Relaxed structures: R-3 Te4O9(0001) on Fd-3m C(111)

1 cell of Te4O9(0001) on 13 of C(111), with [2-1-10] along [3-41]; the film is strained by −2.4% and −2.4% in the plane and +2.2% along its normal. The learned potential PET-MAD placed the film on the substrate, for up to three pairs of terminations. DFT then relaxed up to 6 Å on each side of the interface, with the rest of the substrate held and the rest of the film rigid, and the same atoms of each slab alone.

The strained slab of R-3 Te4O9(0001) alone (72 O and 32 Te atoms), relaxed in r2SCAN+rVV10:
104
Lattice="-2.5165 8.7173 0 -6.2911 -6.5379 0 0 0 30.72" pbc="T T F"
O -7.327 -2.944 6.602
O -6.372 -0.518 6.602
O -2.66 5.634 6.601
Te -4.853 0.69 6.813
Te -0.75 1.674 6.812
Te -4.465 6.346 6.813
O -5.17 -4.503 6.953
O -6.101 2.13 6.954
O -5.088 4.545 6.954
O -3.862 -1.642 7.359
O -0.425 -0.348 7.358
O -3.266 1.983 7.358
Te -7.55 -1.456 7.745
Te -6.292 3.63 8.156
O -4.774 0.35 8.689
O -1.083 1.776 8.688
O -4.211 6.584 8.689
O -7.685 0.054 8.95
O -2.499 4.211 8.949
O -6.176 -2.093 8.95
Te -4.341 -1.638 9.21
Te -3.022 2.395 9.209
Te -2.705 7.953 9.209
O -4.048 -3.607 9.314
O -7.437 2.653 9.314
O -4.874 3.125 9.314
O -2.237 -1.484 11.56
O -3.938 0.501 11.555
O -1.386 0.988 11.554
Te -6.099 -4.344 11.693
Te -5.776 1.255 11.704
Te -4.486 5.264 11.693
O -6.327 -0.556 11.898
O -1.097 3.58 11.898
O -2.638 5.673 11.898
O -4.561 -3.019 12.238
O -7.704 1.921 12.219
O -4.086 3.269 12.237
Te -2.519 -0.001 12.706
Te -7.539 -1.457 13.092
O -5.969 -4.727 13.557
O -5.5 1.547 13.571
O -4.872 5.355 13.557
O -3.735 -0.911 13.897
O -1.129 -0.62 13.89
O -2.668 1.505 13.897
Te -4.289 -2.72 14.1
Te -8.091 1.985 14.088
Te -3.964 2.883 14.101
O -2.396 4.111 14.248
O -6.135 -1.978 14.254
O -7.814 0.012 14.257
O -5.197 -4.585 16.472
O -6.011 2.148 16.477
O -5.161 4.62 16.471
Te -7.034 -3.83 16.621
Te -5.745 0.179 16.609
Te -3.582 5.826 16.609
O -2.355 -1.505 16.815
O -3.896 0.588 16.814
O -1.294 0.897 16.814
O -2.671 3.374 17.136
O -5.344 -1.816 17.154
O -8.336 0.613 17.154
Te -6.294 3.631 17.623
Te -2.506 -0.005 18.009
O -6.758 -3.538 18.488
O -6.13 0.27 18.474
O -3.452 5.443 18.474
O -3.926 -3.58 18.814
O -7.509 2.721 18.814
O -4.904 3.012 18.807
Te -5.222 -2.202 19.017
Te -8.064 0.912 19.017
Te -3.058 3.438 19.005
O -3.654 -0.974 19.165
O -1.102 -0.526 19.171
O -2.781 1.465 19.174
O -7.29 -2.947 21.372
O -6.395 -0.496 21.37
O -2.676 5.59 21.37
Te -4.842 0.762 21.482
Te -0.689 1.619 21.483
Te -4.542 6.307 21.481
O -5.146 -4.434 21.757
O -6.183 2.103 21.762
O -5.038 4.476 21.755
O -3.971 -1.802 21.992
O -3.344 2.147 21.993
O -2.76 8.344 21.993
Te -7.552 -1.462 22.54
Te -6.294 3.622 22.97
O -4.584 0.346 23.339
O -1.174 1.607 23.34
O -4.308 6.732 23.34
O -6.157 -2.063 23.753
O -7.726 0.048 23.75
O -2.477 4.168 23.754
Te -4.276 -1.689 23.887
Te -3.095 2.351 23.887
Te -2.704 8.024 23.886
O -3.973 -3.603 24.131
O -7.491 2.707 24.131
O -4.904 3.043 24.133
